Relaxed surfaces of MnO (Fm-3m)

Miller indices refer to the conventional cell with roughly a = 4.4 Å. A slab's termination, or an adsorbate's site, needn't be the most stable one. Unless it was free, the lattice is the bulk crystal's, which may come from another functional.

A (100) slab (12 Mn and 12 O atoms), relaxed in r2SCAN:
24
Lattice="3.1511 0 0 0 6.1807 0 0 0 25.3097" pbc="T T F"
Mn 1.576 1.471 7.18
O 0 3.031 7.164
Mn 1.576 4.561 7.18
O 0 6.122 7.164
Mn 0 0.007 9.34
Mn 0 3.098 9.34
O 1.576 1.549 9.353
O 1.576 4.64 9.353
O 0 0.061 11.552
Mn 1.576 1.606 11.553
O 0 3.151 11.552
Mn 1.576 4.697 11.553
Mn 0 0.123 13.757
O 1.576 1.668 13.758
Mn 0 3.213 13.757
O 1.576 4.759 13.758
O 0 0.18 15.956
Mn 1.576 1.722 15.969
O 0 3.27 15.956
Mn 1.576 4.812 15.969
Mn 0 0.258 18.129
O 1.576 1.788 18.146
Mn 0 3.349 18.129
O 1.576 4.878 18.146
